Relaxed structures: Fm-3m HfN(100) on C2/m Lu2Si2O7(010)

6 cells of HfN(100) on 2 of Lu2Si2O7(010), with [03-1] along [101]; the film is strained by +2.9% and −2.2% in the plane and +0.1% along its normal. The learned potential PET-MAD placed the film on the substrate, for up to three pairs of terminations. DFT then relaxed up to 6 Å on each side of the interface, with the rest of the substrate held and the rest of the film rigid, and the same atoms of each slab alone.

The interface (36 Hf, 20 Lu, 36 N, 70 O and 20 Si atoms), relaxed in r2SCAN+rVV10:
182
Lattice="3.2907 6.5516 0 -6.1081 6.5516 0 0 0 48" pbc="T T F"
O 0.819 1.763 6.936
Lu -0.708 3.27 6.93
O -2.22 4.79 6.935
O -0.59 8.315 6.936
Lu -2.116 9.822 6.93
O -3.628 11.341 6.935
Si -3.011 5.116 8.294
Si 1.688 5.116 8.294
O -3.758 6.55 8.319
O 0.942 6.55 8.319
Si -4.504 7.983 8.297
Si 0.195 7.983 8.297
O -1.823 2.465 8.462
O 0.416 4.083 8.457
O -3.231 9.016 8.462
O -0.993 10.634 8.457
O 0.686 1.53 9.663
O -2.095 5.016 9.664
O -0.722 8.082 9.663
O -3.503 11.568 9.664
Lu -0.701 3.276 10.144
Lu -2.11 9.828 10.144
Lu -1.41 6.551 11.051
Lu 3.289 6.551 11.051
O -1.407 1.712 11.469
O -0.002 4.839 11.469
O -2.816 8.264 11.469
O -1.411 11.391 11.469
O -3.054 3.276 12.804
O 1.645 3.276 12.804
Si -3.782 4.728 12.804
Si 0.917 4.728 12.804
O -2.574 5.811 12.804
O 2.125 5.811 12.804
O -4.942 7.293 12.804
O -0.243 7.293 12.804
Si -3.735 8.375 12.804
Si 0.964 8.375 12.804
O -1.399 1.722 14.143
O -0.01 4.83 14.143
O -2.808 8.273 14.143
O -1.418 11.382 14.143
Lu 0 0 14.488
Lu -1.409 6.552 14.488
Lu -0.704 3.276 15.488
Lu -2.113 9.827 15.488
O 0.695 1.554 15.832
O -2.103 4.997 15.832
O -0.714 8.106 15.832
O -3.512 11.549 15.832
O -1.87 2.535 17.171
O 0.461 4.017 17.171
Si -3.031 5.099 17.171
Si 1.669 5.099 17.171
O -3.758 6.552 17.171
O 0.941 6.552 17.171
Si -4.486 8.004 17.171
Si 0.213 8.004 17.171
O -3.279 9.086 17.171
O -0.948 10.568 17.171
O 0.695 1.554 18.511
O -2.103 4.997 18.511
O -0.714 8.106 18.511
O -3.512 11.549 18.511
Lu -0.704 3.276 18.855
Lu -2.113 9.827 18.855
Lu 0 0 19.855
Lu -1.409 6.552 19.855
O -1.399 1.722 20.2
O -0.01 4.83 20.2
O -2.808 8.273 20.2
O -1.418 11.382 20.2
O -3.054 3.276 21.539
O 1.645 3.276 21.539
Si -3.782 4.728 21.539
Si 0.917 4.728 21.539
O -2.574 5.811 21.539
O 2.125 5.811 21.539
O -4.942 7.293 21.539
O -0.243 7.293 21.539
Si -3.735 8.375 21.539
Si 0.964 8.375 21.539
O -1.406 1.672 22.868
O -0.033 4.814 22.866
O -2.785 8.289 22.866
O -1.412 11.431 22.867
Lu 0 0 23.246
Lu -1.409 6.552 23.263
Lu -0.82 3.239 24.175
Lu -2.001 9.865 24.176
O -2.074 4.946 24.637
O -0.745 8.16 24.637
O 0.616 1.396 24.771
O -3.434 11.711 24.774
O 0.45 3.99 25.615
O -3.272 9.117 25.619
Si 1.513 5.169 25.912
Si -4.334 7.937 25.912
O -1.897 2.431 25.99
O 0.662 6.526 25.999
O -3.481 6.582 25.996
O -0.922 10.675 25.987
Si -2.878 5.075 26.073
Si 0.058 8.032 26.075
Lu -0.423 3.189 27.356
O 2.015 4.784 27.426
O -1.889 4.85 27.367
O -4.843 8.318 27.424
O -0.932 8.258 27.367
Lu -2.394 9.922 27.357
N 0.045 3.32 29.563
Hf 1.731 4.986 29.613
N 0.171 6.518 29.646
N -2.997 6.59 29.645
Hf -4.556 8.121 29.613
N -2.871 9.787 29.563
Hf -1.526 4.975 29.651
N 3.286 6.554 29.677
Hf -1.3 8.132 29.652
N 0.232 9.83 29.695
Hf -4.53 4.973 29.816
Hf 1.705 8.136 29.817
N -1.465 4.914 31.84
N 1.687 4.906 31.832
N -4.513 8.201 31.831
N -1.362 8.193 31.841
N -1.529 1.653 31.906
Hf 0.074 3.29 31.878
Hf -2.9 9.816 31.878
N -1.299 11.453 31.906
Hf 0.154 6.528 31.952
Hf -2.981 6.578 31.952
Hf 3.287 6.554 31.972
Hf 0.232 9.83 31.962
Hf -4.582 4.921 34.126
Hf -1.445 4.921 34.119
Hf 1.675 4.919 34.111
Hf -4.502 8.188 34.111
Hf -1.382 8.187 34.119
Hf 1.756 8.187 34.126
N 0.08 3.267 34.178
N -2.98 6.542 34.208
N 0.153 6.566 34.208
N 3.285 6.554 34.215
N -2.907 9.84 34.178
N 0.231 9.829 34.21
Hf 0.074 3.278 36.403
N -1.453 4.916 36.403
N 1.68 4.916 36.403
Hf -2.98 6.554 36.403
Hf 0.153 6.554 36.403
Hf 3.286 6.554 36.403
N -4.507 8.192 36.403
N -1.374 8.192 36.403
N 1.758 8.192 36.403
Hf -2.901 9.83 36.403
Hf 0.232 9.83 36.403
N -1.296 11.468 36.403
N -0.001 0.002 38.675
N -3.055 3.278 38.675
N 0.078 3.278 38.675
Hf -1.451 4.915 38.651
Hf 1.682 4.915 38.651
N -2.976 6.554 38.675
N 0.157 6.554 38.675
Hf -4.505 8.191 38.651
Hf -1.372 8.191 38.651
Hf 1.761 8.191 38.651
N -2.897 9.83 38.675
Hf -1.293 11.467 38.651
Hf 0 0.002 40.808
Hf -3.054 3.278 40.808
Hf 0.079 3.278 40.808
Hf -2.975 6.554 40.808
Hf 0.158 6.554 40.808
Hf -2.897 9.829 40.808
N -1.526 1.64 41.002
N -4.58 4.915 41.002
N -1.447 4.915 41.002
N 1.686 4.915 41.002
N -4.501 8.191 41.002
N -1.368 8.191 41.002

The strained slab of Fm-3m HfN(100) alone (36 Hf and 36 N atoms), relaxed in r2SCAN+rVV10:
72
Lattice="3.2907 6.5516 0 -6.1081 6.5516 0 0 0 25.6" pbc="T T F"
N 0.071 3.28 7.124
N -2.983 6.555 7.124
N 0.15 6.556 7.124
N 3.283 6.556 7.124
N -2.904 9.831 7.124
N 0.229 9.831 7.124
Hf -1.456 4.918 7.282
Hf 1.677 4.918 7.282
Hf -4.51 8.194 7.282
Hf -1.377 8.193 7.282
Hf 1.756 8.193 7.282
Hf -1.298 11.469 7.282
N -1.456 4.918 9.378
N 1.677 4.918 9.378
N -4.51 8.194 9.378
N -1.377 8.194 9.378
N 1.756 8.194 9.378
N -1.298 11.47 9.378
Hf 0.071 3.28 9.475
Hf -2.983 6.556 9.475
Hf 0.15 6.556 9.475
Hf 3.283 6.556 9.475
Hf -2.904 9.832 9.475
Hf 0.229 9.832 9.475
Hf -1.456 4.919 11.635
Hf 1.677 4.919 11.635
Hf -4.51 8.195 11.635
Hf -1.377 8.195 11.635
Hf 1.756 8.194 11.635
Hf -1.298 11.47 11.635
N 0.071 3.281 11.727
N -2.983 6.557 11.727
N 0.15 6.557 11.727
N 3.283 6.557 11.727
N -2.904 9.833 11.727
N 0.229 9.833 11.727
Hf 0.071 3.281 13.922
N -1.456 4.919 13.922
N 1.676 4.919 13.922
Hf -2.983 6.557 13.922
Hf 0.149 6.557 13.922
Hf 3.282 6.557 13.922
N -4.511 8.195 13.922
N -1.378 8.195 13.922
N 1.755 8.195 13.922
Hf -2.905 9.833 13.922
Hf 0.228 9.833 13.922
N -1.299 11.47 13.922
N -0.004 0.005 16.193
N -3.058 3.281 16.193
N 0.075 3.281 16.193
Hf -1.454 4.918 16.169
Hf 1.679 4.918 16.169
N -2.979 6.557 16.193
N 0.153 6.557 16.193
Hf -4.508 8.194 16.169
Hf -1.375 8.194 16.169
Hf 1.758 8.194 16.169
N -2.901 9.832 16.193
Hf -1.296 11.47 16.169
Hf -0.003 0.005 18.327
Hf -3.057 3.28 18.327
Hf 0.075 3.28 18.327
Hf -2.978 6.556 18.327
Hf 0.154 6.556 18.327
Hf -2.9 9.832 18.327
N -1.529 1.642 18.521
N -4.583 4.918 18.521
N -1.45 4.918 18.521
N 1.683 4.918 18.521
N -4.504 8.194 18.521
N -1.371 8.194 18.521
